Relaxed structures from a DFT study of Ti at the Σ13 (320)[001] symmetric tilt grain boundary in fcc Cu

They can include metastable forms and reference structures, such as a clean host or a free molecule. Learned potentials proposed many of the starting structures, and made any amorphous part.

A periodic cell (Cu149Ti), relaxed in r2SCAN with the first 24 atoms held:
150
Lattice="5.3635 6.4461 0 -5.3635 6.4461 0 0 0 25.2424" pbc="T T T"
Cu -1.787 2.502 0
Cu 1.788 2.502 0
Cu -3.575 6.273 0
Cu 0 6.273 0
Cu 3.576 6.273 0
Cu 0 8.948 0
Cu -1.787 4.928 1.133
Cu 1.788 4.928 1.133
Cu 0 11.374 1.133
Cu 0 1.008 1.271
Cu -1.787 7.453 1.271
Cu 1.788 7.454 1.271
Cu 0 3.432 1.736
Cu -1.787 9.878 1.736
Cu 1.788 9.878 1.736
Cu 0 3.432 23.506
Cu -1.787 9.878 23.506
Cu 1.788 9.878 23.506
Cu 0 1.008 23.971
Cu -1.787 7.453 23.971
Cu 1.788 7.454 23.971
Cu -1.787 4.928 24.109
Cu 1.788 4.928 24.109
Cu 0 11.374 24.109
Cu -3.576 5.964 2.449
Cu 0 5.963 2.448
Cu 3.577 5.964 2.448
Cu -3.576 8.465 2.716
Cu 0 8.465 2.719
Cu 3.576 8.465 2.718
Cu -1.787 4.45 3.439
Cu 1.789 4.451 3.44
Cu 0 10.896 3.439
Cu 0.001 0.538 3.815
Cu -1.788 6.983 3.816
Cu 1.788 6.983 3.812
Cu 0.003 2.989 4.283
Cu -1.789 9.435 4.283
Cu 1.787 9.439 4.28
Cu -3.575 5.482 4.884
Cu 0 5.481 4.88
Cu 3.577 5.481 4.88
Cu -3.576 7.978 5.266
Cu 0.002 7.979 5.264
Cu 3.574 7.979 5.264
Cu -1.783 3.995 5.853
Cu 1.788 3.998 5.857
Cu -0.003 10.441 5.854
Cu -0.004 0.044 6.313
Cu -1.782 6.49 6.313
Cu 1.788 6.492 6.307
Cu 0.003 2.533 6.765
Cu -1.79 8.979 6.765
Cu 1.789 8.986 6.76
Cu -3.574 5.002 7.348
Cu 0.006 5 7.354
Cu 3.57 5.001 7.353
Cu -3.575 7.494 7.746
Cu 0.001 7.506 7.746
Cu 3.574 7.506 7.746
Cu -1.783 3.548 8.32
Cu 1.789 3.531 8.336
Cu -0.003 9.995 8.32
Cu -1.781 6.001 8.803
Cu 1.789 6.016 8.79
Cu -0.006 12.448 8.802
Cu -0.001 2.079 9.195
Cu -1.786 8.525 9.195
Cu 1.788 8.529 9.213
Cu -3.575 4.514 9.879
Cu 0.046 4.536 9.876
Cu 3.531 4.536 9.876
Cu -3.576 7.014 10.183
Cu 0.042 7.019 10.208
Cu 3.536 7.019 10.208
Cu -1.739 3.137 10.814
Cu -0.048 9.583 10.814
Cu 1.788 3.04 10.901
Cu -1.785 5.53 11.323
Cu -0.002 11.976 11.324
Cu 1.789 5.485 11.361
Cu -0.052 1.575 11.515
Cu -1.735 8.021 11.514
Ti 1.787 8.184 11.74
Cu 1.788 10.633 12.511
Cu -0.053 3.911 12.61
Cu -3.574 6.774 12.631
Cu -1.734 10.356 12.612
Cu -0.022 6.524 12.674
Cu 3.598 6.527 12.673
Cu -0.067 1.504 13.793
Cu -1.717 7.949 13.792
Cu 1.788 5.189 13.875
Cu -1.857 5.398 13.906
Cu 0.07 11.845 13.906
Cu 1.787 7.535 13.981
Cu -1.998 2.914 14.11
Cu 0.211 9.361 14.121
Cu 1.79 2.869 14.379
Cu -0.086 6.778 15.147
Cu 3.663 6.78 15.146
Cu -3.575 6.876 15.083
Cu -0.086 4.268 15.28
Cu -1.702 10.716 15.282
Cu -3.574 4.353 15.389
Cu 0.001 1.911 16.105
Cu -1.786 8.357 16.104
Cu 1.789 8.377 16.119
Cu 1.788 5.826 16.402
Cu -1.832 5.823 16.481
Cu 0.046 12.27 16.481
Cu -1.789 3.378 16.911
Cu 1.788 3.403 16.887
Cu 0.002 9.825 16.912
Cu -3.575 7.366 17.539
Cu 0 7.354 17.534
Cu 3.577 7.354 17.534
Cu -3.575 4.852 17.921
Cu -0.001 4.864 17.86
Cu 3.577 4.864 17.861
Cu 0.002 2.421 18.499
Cu -1.788 8.867 18.499
Cu 1.789 8.86 18.513
Cu 1.789 6.37 18.932
Cu -1.787 6.38 18.953
Cu 0.001 12.827 18.953
Cu -1.78 3.898 19.394
Cu 1.788 3.901 19.375
Cu -0.007 10.344 19.394
Cu -3.575 7.895 20.001
Cu 0 7.893 19.997
Cu 3.577 7.893 19.997
Cu -3.576 5.401 20.372
Cu 0.003 5.399 20.356
Cu 3.573 5.4 20.356
Cu 0.004 2.928 20.967
Cu -1.791 9.374 20.967
Cu 1.788 9.376 20.971
Cu -0.002 0.482 21.437
Cu -1.785 6.928 21.436
Cu 1.788 6.928 21.428
Cu -1.785 4.405 21.808
Cu 1.788 4.406 21.803
Cu -0.004 10.852 21.808
Cu -3.575 8.436 22.535
Cu 0 8.437 22.531
Cu 3.576 8.437 22.531
Cu -3.575 5.939 22.794
Cu 0.003 5.94 22.789
Cu 3.573 5.94 22.79

A slab (Cu149Ti), relaxed in r2SCAN with the first 24 atoms held:
150
Lattice="5.3635 6.4461 0 -5.3635 6.4461 0 0 0 37.28" pbc="T T F"
Cu 0.001 3.443 16.398
Cu -1.787 9.889 16.398
Cu 1.788 9.889 16.398
Cu 0.001 1.024 16.873
Cu -1.787 7.47 16.873
Cu 1.788 7.47 16.873
Cu -1.787 4.942 17.011
Cu 1.788 4.942 17.011
Cu 0.001 11.388 17.011
Cu -1.787 2.52 18.138
Cu 1.788 2.519 18.138
Cu -3.575 6.287 18.144
Cu 0.001 6.287 18.144
Cu 3.576 6.287 18.144
Cu 0.001 8.966 18.138
Cu -1.787 4.937 19.281
Cu 1.788 4.937 19.281
Cu 0.001 11.383 19.281
Cu 0.001 1.023 19.424
Cu -1.787 7.469 19.424
Cu 1.788 7.469 19.424
Cu 0.001 3.444 19.907
Cu -1.787 9.89 19.907
Cu 1.788 9.89 19.907
Cu 0.002 1.497 6.509
Cu -1.785 7.944 6.509
Cu 1.79 7.944 6.509
Cu -1.785 5.476 6.939
Cu 1.79 5.476 6.939
Cu 0.002 11.922 6.939
Cu -1.786 2.987 7.359
Cu 1.79 2.987 7.359
Cu 0.002 9.434 7.359
Cu -3.574 6.945 7.828
Cu 0.002 6.945 7.829
Cu 3.578 6.945 7.828
Cu -3.573 4.457 8.282
Cu 0.002 4.457 8.282
Cu 3.578 4.457 8.281
Cu 0.002 2.007 8.865
Cu -1.786 8.453 8.865
Cu 1.79 8.453 8.865
Cu -1.786 5.963 9.347
Cu 1.79 5.962 9.347
Cu 0.002 12.408 9.346
Cu -1.786 3.486 9.824
Cu 1.789 3.486 9.824
Cu 0.002 9.932 9.824
Cu 3.577 7.45 10.346
Cu -3.574 7.45 10.346
Cu 0.001 7.45 10.347
Cu -3.575 4.964 10.797
Cu 0.002 4.964 10.797
Cu 3.577 4.963 10.797
Cu 0.001 2.488 11.332
Cu -1.787 8.934 11.332
Cu 1.789 8.934 11.332
Cu 0.001 0.013 11.823
Cu -1.787 6.46 11.824
Cu 1.79 6.46 11.824
Cu -1.787 3.964 12.284
Cu 1.789 3.964 12.284
Cu 0.001 10.409 12.285
Cu -3.575 7.951 12.849
Cu 0.001 7.95 12.85
Cu 3.577 7.951 12.849
Cu -3.575 5.461 13.259
Cu 0.001 5.461 13.259
Cu 3.577 5.461 13.259
Cu 0.001 2.972 13.833
Cu -1.787 9.418 13.833
Cu 1.79 9.418 13.833
Cu 0.001 0.526 14.32
Cu -1.787 6.973 14.32
Cu 1.79 6.973 14.321
Cu -1.786 4.44 14.703
Cu 1.789 4.44 14.703
Cu 0.002 10.886 14.704
Cu -3.575 8.463 15.41
Cu 0.001 8.463 15.409
Cu 3.577 8.463 15.411
Cu -3.575 5.967 15.692
Cu 0.001 5.968 15.691
Cu 3.577 5.967 15.692
Cu -3.576 5.97 20.596
Cu 0.001 5.968 20.597
Cu 3.577 5.97 20.596
Cu -3.577 8.462 20.881
Cu 0 8.466 20.873
Cu 3.578 8.462 20.881
Cu -1.79 4.443 21.594
Cu 1.791 4.442 21.593
Cu 0.001 10.887 21.594
Cu 0.001 0.528 21.976
Cu -1.787 6.972 21.976
Cu 1.789 6.972 21.976
Cu 0.001 2.977 22.46
Cu -1.792 9.416 22.459
Cu 1.793 9.416 22.458
Cu -3.576 5.462 23.027
Cu 0.001 5.463 23.033
Cu 3.579 5.462 23.027
Cu -3.578 7.955 23.443
Cu 0.002 7.957 23.426
Cu 3.58 7.955 23.443
Cu -1.785 3.966 24.019
Cu 1.787 3.967 24.019
Cu 0.001 10.4 24.01
Cu 0.001 0.013 24.473
Cu -1.797 6.464 24.469
Cu 1.799 6.464 24.469
Cu 0.001 2.49 24.963
Cu -1.789 8.936 24.961
Cu 1.791 8.936 24.961
Cu -3.593 4.957 25.482
Cu 0.001 4.985 25.494
Cu 3.595 4.957 25.481
Cu -3.579 7.459 25.949
Cu 0.001 7.453 25.927
Cu 3.581 7.459 25.949
Cu -1.777 3.492 26.483
Cu 1.779 3.493 26.483
Cu 0.001 9.914 26.503
Cu -1.815 5.959 26.958
Cu 1.818 5.959 26.958
Cu 0.002 12.409 26.959
Cu 0.001 1.995 27.447
Cu -1.805 8.475 27.442
Cu 1.808 8.475 27.442
Cu -3.578 4.493 27.97
Cu 0.001 4.454 27.954
Cu 3.581 4.492 27.969
Cu -3.565 7.001 28.438
Cu 3.568 7 28.438
Ti 0.001 6.961 28.495
Cu -1.801 3.007 29.022
Cu 1.805 3.007 29.022
Cu 0.002 9.458 29.033
Cu -1.832 5.468 29.539
Cu 1.835 5.469 29.537
Cu 0.002 11.957 29.46
Cu 0.002 1.569 29.933
Cu -1.816 7.999 30.002
Cu 1.82 7.999 30.003
Cu 0.002 4.047 30.355
Cu -1.742 10.464 30.406
Cu 1.746 10.464 30.407
Cu -3.624 6.503 30.808
Cu 3.627 6.503 30.808
Cu 0.002 6.524 30.883

A slab (Cu149Ti), relaxed in r2SCAN with the first 24 atoms held:
150
Lattice="5.3635 6.4461 0 -5.3635 6.4461 0 0 0 37.28" pbc="T T F"
Cu 0.001 3.443 16.398
Cu -1.787 9.889 16.398
Cu 1.788 9.889 16.398
Cu 0.001 1.024 16.873
Cu -1.787 7.47 16.873
Cu 1.788 7.47 16.873
Cu -1.787 4.942 17.011
Cu 1.788 4.942 17.011
Cu 0.001 11.388 17.011
Cu -1.787 2.52 18.138
Cu 1.788 2.519 18.138
Cu -3.575 6.287 18.144
Cu 0.001 6.287 18.144
Cu 3.576 6.287 18.144
Cu 0.001 8.966 18.138
Cu -1.787 4.937 19.281
Cu 1.788 4.937 19.281
Cu 0.001 11.383 19.281
Cu 0.001 1.023 19.424
Cu -1.787 7.469 19.424
Cu 1.788 7.469 19.424
Cu 0.001 3.444 19.907
Cu -1.787 9.89 19.907
Cu 1.788 9.89 19.907
Cu 0 1.461 6.508
Cu -1.745 8.031 6.455
Cu 1.747 8.03 6.455
Cu 0 11.919 6.823
Cu -1.721 5.525 6.894
Cu 1.722 5.524 6.894
Cu -1.745 3.01 7.312
Cu 1.746 3.01 7.311
Cu 0.001 9.497 7.385
Cu -3.507 6.983 7.762
Cu 0.001 7.013 7.826
Cu 3.509 6.983 7.762
Cu -3.517 4.47 8.2
Cu 3.519 4.469 8.2
Cu 0.001 4.513 8.284
Cu 0.001 2.061 8.847
Cu -1.796 8.48 8.848
Cu 1.798 8.482 8.848
Ti 0 12.411 9.23
Cu -1.79 5.981 9.334
Cu 1.792 5.981 9.334
Cu -1.785 3.503 9.809
Cu 1.787 3.503 9.808
Cu 0 9.917 9.827
Cu 0.001 7.441 10.341
Cu -3.556 7.473 10.338
Cu 3.556 7.473 10.339
Cu -3.555 4.957 10.792
Cu 0.001 4.962 10.796
Cu 3.556 4.957 10.793
Cu 0.001 2.477 11.32
Cu -1.778 8.944 11.337
Cu 1.779 8.945 11.337
Cu 0 0.01 11.823
Cu -1.786 6.462 11.823
Cu 1.787 6.462 11.823
Cu -1.772 3.956 12.288
Cu 1.773 3.956 12.288
Cu 0 10.427 12.282
Cu -3.575 7.953 12.845
Cu 0.001 7.951 12.843
Cu 3.576 7.953 12.846
Cu -3.568 5.464 13.261
Cu 0.001 5.46 13.259
Cu 3.569 5.464 13.261
Cu 0.001 2.965 13.842
Cu -1.785 9.419 13.83
Cu 1.787 9.42 13.83
Cu 0.001 0.529 14.327
Cu -1.786 6.976 14.32
Cu 1.786 6.976 14.32
Cu -1.788 4.441 14.702
Cu 1.79 4.441 14.703
Cu 0 10.887 14.699
Cu -3.572 8.461 15.409
Cu 0 8.466 15.408
Cu 3.572 8.462 15.409
Cu -3.576 5.966 15.689
Cu 0 5.968 15.691
Cu 3.577 5.966 15.69
Cu -3.575 5.969 20.594
Cu 0 5.969 20.596
Cu 3.576 5.968 20.594
Cu -3.575 8.463 20.883
Cu 0 8.464 20.885
Cu 3.576 8.463 20.883
Cu -1.786 4.442 21.593
Cu 1.788 4.442 21.593
Cu 0.001 10.889 21.594
Cu 0.001 0.527 21.974
Cu -1.787 6.974 21.973
Cu 1.789 6.974 21.973
Cu 0.002 2.973 22.46
Cu -1.787 9.42 22.46
Cu 1.789 9.42 22.459
Cu -3.574 5.464 23.026
Cu 0.002 5.464 23.028
Cu 3.577 5.464 23.027
Cu -3.574 7.953 23.444
Cu 0.002 7.953 23.444
Cu 3.578 7.953 23.444
Cu -1.786 3.966 24.017
Cu 1.789 3.966 24.017
Cu 0.001 10.412 24.017
Cu 0.001 0.015 24.47
Cu -1.787 6.462 24.47
Cu 1.789 6.462 24.47
Cu 0.001 2.488 24.96
Cu -1.787 8.934 24.959
Cu 1.789 8.934 24.959
Cu -3.574 4.967 25.486
Cu 0.001 4.967 25.487
Cu 3.577 4.967 25.486
Cu -3.574 7.455 25.946
Cu 0.002 7.455 25.946
Cu 3.577 7.455 25.946
Cu -1.786 3.479 26.483
Cu 1.79 3.479 26.483
Cu 0.002 9.925 26.483
Cu -1.786 5.964 26.954
Cu 1.79 5.964 26.954
Cu 0.002 12.41 26.954
Cu 0.002 2.005 27.443
Cu -1.786 8.452 27.442
Cu 1.79 8.452 27.442
Cu -3.574 4.476 27.95
Cu 0.002 4.476 27.951
Cu 3.578 4.476 27.95
Cu -3.573 6.973 28.417
Cu 0.002 6.973 28.416
Cu 3.578 6.973 28.417
Cu -1.785 2.977 29
Cu 1.791 2.977 29
Cu 0.003 9.423 29
Cu -1.786 5.462 29.465
Cu 1.791 5.462 29.465
Cu 0.003 11.909 29.465
Cu 0.003 1.51 29.917
Cu -1.785 7.956 29.916
Cu 1.79 7.956 29.916
Cu 0.003 3.992 30.353
Cu -1.785 10.438 30.354
Cu 1.79 10.438 30.354
Cu -3.573 6.471 30.774
Cu 0.002 6.471 30.773
Cu 3.578 6.471 30.774

A slab (Cu149Ti), relaxed in r2SCAN with the first 24 atoms held:
150
Lattice="5.3635 6.4461 0 -5.3635 6.4461 0 0 0 37.28" pbc="T T F"
Cu 0.001 3.443 16.398
Cu -1.787 9.889 16.398
Cu 1.788 9.889 16.398
Cu 0.001 1.024 16.873
Cu -1.787 7.47 16.873
Cu 1.788 7.47 16.873
Cu -1.787 4.942 17.011
Cu 1.788 4.942 17.011
Cu 0.001 11.388 17.011
Cu -1.787 2.52 18.138
Cu 1.788 2.519 18.138
Cu -3.575 6.287 18.144
Cu 0.001 6.287 18.144
Cu 3.576 6.287 18.144
Cu 0.001 8.966 18.138
Cu -1.787 4.937 19.281
Cu 1.788 4.937 19.281
Cu 0.001 11.383 19.281
Cu 0.001 1.023 19.424
Cu -1.787 7.469 19.424
Cu 1.788 7.469 19.424
Cu 0.001 3.444 19.907
Cu -1.787 9.89 19.907
Cu 1.788 9.89 19.907
Cu 0.002 1.5 6.51
Cu -1.786 7.946 6.51
Cu 1.791 7.946 6.51
Cu -1.786 5.477 6.939
Cu 1.79 5.477 6.939
Cu 0.002 11.923 6.939
Cu -1.785 2.989 7.359
Cu 1.79 2.989 7.359
Cu 0.003 9.435 7.36
Cu -3.573 6.947 7.829
Cu 0.002 6.947 7.829
Cu 3.578 6.947 7.829
Cu -3.573 4.459 8.282
Cu 0.002 4.459 8.282
Cu 3.578 4.458 8.282
Cu 0.002 2.008 8.866
Cu -1.786 8.454 8.866
Cu 1.79 8.454 8.866
Cu -1.785 5.964 9.347
Cu 1.79 5.963 9.347
Cu 0.002 12.41 9.347
Cu -1.786 3.487 9.825
Cu 1.789 3.487 9.825
Cu 0.002 9.934 9.825
Cu -3.574 7.451 10.347
Cu 0.002 7.451 10.347
Cu 3.577 7.451 10.347
Cu -3.574 4.965 10.797
Cu 0.002 4.965 10.798
Cu 3.577 4.965 10.797
Cu 0.001 2.488 11.334
Cu -1.786 8.935 11.332
Cu 1.789 8.935 11.332
Cu 0.001 0.014 11.824
Cu -1.787 6.46 11.823
Cu 1.789 6.46 11.824
Cu -1.787 3.964 12.285
Cu 1.789 3.964 12.285
Cu 0.001 10.411 12.285
Cu -3.574 7.952 12.85
Cu 3.576 7.952 12.85
Cu 0.001 7.952 12.85
Cu -3.574 5.462 13.259
Cu 0.001 5.462 13.26
Cu 3.577 5.462 13.259
Cu 0.001 2.973 13.834
Cu -1.786 9.418 13.833
Cu 1.789 9.418 13.833
Cu 0.001 0.528 14.319
Cu -1.787 6.973 14.32
Cu 1.789 6.973 14.32
Cu -1.787 4.441 14.703
Cu 1.79 4.441 14.703
Cu 0.001 10.887 14.704
Cu -3.575 8.464 15.41
Cu 0 8.463 15.412
Cu 3.576 8.464 15.411
Cu -3.575 5.968 15.691
Cu 0.001 5.967 15.692
Cu 3.577 5.968 15.692
Cu -3.576 5.967 20.596
Cu 0.001 5.97 20.597
Cu 3.577 5.967 20.595
Cu -3.575 8.463 20.883
Cu 0.001 8.462 20.882
Cu 3.576 8.463 20.883
Cu -1.786 4.438 21.592
Cu 1.787 4.439 21.592
Cu 0 10.887 21.589
Cu 0.001 0.525 21.978
Cu -1.79 6.972 21.974
Cu 1.791 6.972 21.974
Cu 0.001 2.971 22.459
Cu -1.785 9.417 22.462
Cu 1.787 9.416 22.463
Cu -3.572 5.458 23.023
Cu 0.001 5.464 23.027
Cu 3.574 5.458 23.024
Cu 0.001 7.949 23.445
Cu -3.576 7.952 23.444
Cu 3.579 7.951 23.444
Cu -1.784 3.965 24.013
Cu 1.786 3.965 24.014
Cu 0.002 10.41 24.012
Cu 0.001 0.003 24.465
Cu -1.789 6.461 24.472
Cu 1.791 6.46 24.473
Cu 0.001 2.489 24.959
Cu -1.794 8.935 24.961
Cu 1.797 8.934 24.962
Cu -3.577 4.962 25.485
Cu 0.001 4.972 25.489
Cu 3.58 4.962 25.485
Cu -3.595 7.45 25.94
Cu 3.597 7.45 25.94
Cu 0.001 7.466 25.941
Cu -1.784 3.489 26.482
Cu 1.786 3.489 26.482
Cu 0.001 9.912 26.501
Cu -1.798 5.978 26.95
Cu 1.8 5.979 26.95
Cu 0.001 12.39 26.966
Cu 0.002 2.006 27.442
Cu -1.817 8.448 27.449
Cu 1.82 8.448 27.449
Cu 0.001 4.484 27.945
Cu -3.565 4.49 27.962
Cu 3.568 4.49 27.962
Cu -3.604 6.982 28.433
Cu 0.001 6.953 28.372
Cu 3.608 6.981 28.433
Cu -1.755 3.028 28.998
Cu 1.758 3.029 28.999
Ti 0.001 9.372 29.13
Cu -1.792 5.532 29.479
Cu 1.795 5.533 29.479
Cu 0.003 11.908 29.501
Cu 0.002 1.563 29.947
Cu -1.937 7.976 29.985
Cu 1.941 7.975 29.985
Cu 0.002 4.1 30.37
Cu -1.878 10.457 30.439
Cu 1.881 10.458 30.439
Cu 0.001 6.676 30.737
Cu 3.651 6.45 30.838
Cu -3.647 6.451 30.839

A slab (Cu149Ti, net moment 1.5 μB), relaxed in r2SCAN with the first 24 atoms held:
150
Lattice="5.3635 6.4461 0 -5.3635 6.4461 0 0 0 37.28" pbc="T T F"
Cu 0.001 3.443 16.398
Cu -1.787 9.889 16.398
Cu 1.788 9.889 16.398
Cu 0.001 1.024 16.873
Cu -1.787 7.47 16.873
Cu 1.788 7.47 16.873
Cu -1.787 4.942 17.011
Cu 1.788 4.942 17.011
Cu 0.001 11.388 17.011
Cu -1.787 2.52 18.138
Cu 1.788 2.519 18.138
Cu -3.575 6.287 18.144
Cu 0.001 6.287 18.144
Cu 3.576 6.287 18.144
Cu 0.001 8.966 18.138
Cu -1.787 4.937 19.281
Cu 1.788 4.937 19.281
Cu 0.001 11.383 19.281
Cu 0.001 1.023 19.424
Cu -1.787 7.469 19.424
Cu 1.788 7.469 19.424
Cu 0.001 3.444 19.907
Cu -1.787 9.89 19.907
Cu 1.788 9.89 19.907
Cu 0.002 1.497 6.51
Cu -1.785 7.943 6.51
Cu 1.79 7.943 6.509
Cu -1.786 5.475 6.939
Cu 1.79 5.475 6.939
Cu 0.002 11.921 6.939
Cu -1.786 2.987 7.36
Cu 1.79 2.987 7.36
Cu 0.002 9.433 7.359
Cu -3.573 6.945 7.829
Cu 0.002 6.945 7.829
Cu 3.577 6.945 7.829
Cu -3.574 4.456 8.281
Cu 0.002 4.457 8.282
Cu 3.578 4.457 8.282
Cu 0.002 2.006 8.866
Cu -1.786 8.453 8.866
Cu 1.79 8.453 8.866
Cu -1.786 5.962 9.347
Cu 1.79 5.962 9.347
Cu 0.002 12.408 9.347
Cu -1.786 3.485 9.824
Cu 1.789 3.486 9.824
Cu 0.002 9.932 9.824
Cu -3.574 7.45 10.347
Cu 0.002 7.45 10.346
Cu 3.577 7.45 10.347
Cu -3.574 4.963 10.796
Cu 0.001 4.963 10.797
Cu 3.577 4.963 10.797
Cu 0.001 2.487 11.333
Cu -1.787 8.934 11.333
Cu 1.789 8.933 11.333
Cu 0.001 0.013 11.823
Cu -1.787 6.459 11.823
Cu 1.789 6.459 11.824
Cu -1.787 3.963 12.284
Cu 1.789 3.963 12.284
Cu 0.001 10.409 12.284
Cu -3.575 7.951 12.85
Cu 0.001 7.951 12.85
Cu 3.577 7.951 12.85
Cu -3.574 5.461 13.258
Cu 0.001 5.461 13.259
Cu 3.577 5.461 13.259
Cu 0.001 2.972 13.834
Cu -1.787 9.418 13.833
Cu 1.789 9.418 13.833
Cu 0.001 0.527 14.32
Cu -1.787 6.973 14.32
Cu 1.789 6.973 14.32
Cu -1.787 4.44 14.703
Cu 1.789 4.441 14.703
Cu 0.002 10.886 14.704
Cu -3.575 8.463 15.411
Cu 0.001 8.464 15.41
Cu 3.576 8.464 15.411
Cu -3.575 5.968 15.691
Cu 0 5.968 15.691
Cu 3.576 5.968 15.691
Cu -3.575 5.968 20.594
Cu 0 5.969 20.596
Cu 3.576 5.969 20.596
Cu -3.575 8.463 20.882
Cu 0 8.464 20.881
Cu 3.576 8.464 20.882
Cu -1.786 4.442 21.593
Cu 1.789 4.441 21.592
Cu 0 10.888 21.593
Cu 0.002 0.527 21.973
Cu -1.788 6.974 21.974
Cu 1.789 6.974 21.974
Cu 0.002 2.974 22.46
Cu -1.788 9.419 22.46
Cu 1.789 9.42 22.459
Cu -3.574 5.464 23.025
Cu 0.003 5.462 23.026
Cu 3.575 5.462 23.026
Cu -3.574 7.953 23.443
Cu -0.001 7.953 23.439
Cu 3.579 7.953 23.438
Cu -1.786 3.964 24.015
Cu 1.789 3.965 24.019
Cu 0.001 10.411 24.014
Cu -0.001 0.011 24.468
Cu -1.784 6.457 24.469
Cu 1.789 6.462 24.469
Cu 0.001 2.488 24.961
Cu -1.786 8.934 24.961
Cu 1.789 8.933 24.954
Cu -3.574 4.963 25.487
Cu 0.002 4.966 25.488
Cu 3.576 4.966 25.487
Cu -3.575 7.447 25.933
Cu 0.002 7.454 25.94
Cu 3.576 7.454 25.94
Cu -1.787 3.484 26.48
Cu 1.79 3.476 26.491
Cu 0.002 9.93 26.479
Cu -1.792 5.961 26.959
Cu 1.79 5.958 26.957
Cu 0.007 12.408 26.957
Cu 0.009 2.002 27.435
Cu -1.793 8.447 27.434
Cu 1.79 8.464 27.428
Cu -3.575 4.482 27.996
Cu 0 4.472 27.953
Cu 3.581 4.473 27.953
Cu -3.573 6.982 28.408
Cu 0.005 6.97 28.393
Cu 3.575 6.972 28.394
Cu -1.798 2.98 28.987
Cu 1.792 2.962 29.031
Cu 0.014 9.423 28.985
Cu 1.791 5.423 29.46
Cu -1.784 5.487 29.489
Cu 0.001 11.935 29.487
Cu -0.04 1.527 29.915
Cu 1.789 7.901 29.884
Cu -1.742 7.973 29.916
Cu -0.037 3.994 30.362
Cu -1.742 10.441 30.361
Ti 1.787 10.396 30.585
Cu 0.025 6.473 30.775
Cu 3.556 6.475 30.774
Cu -3.574 6.593 30.774
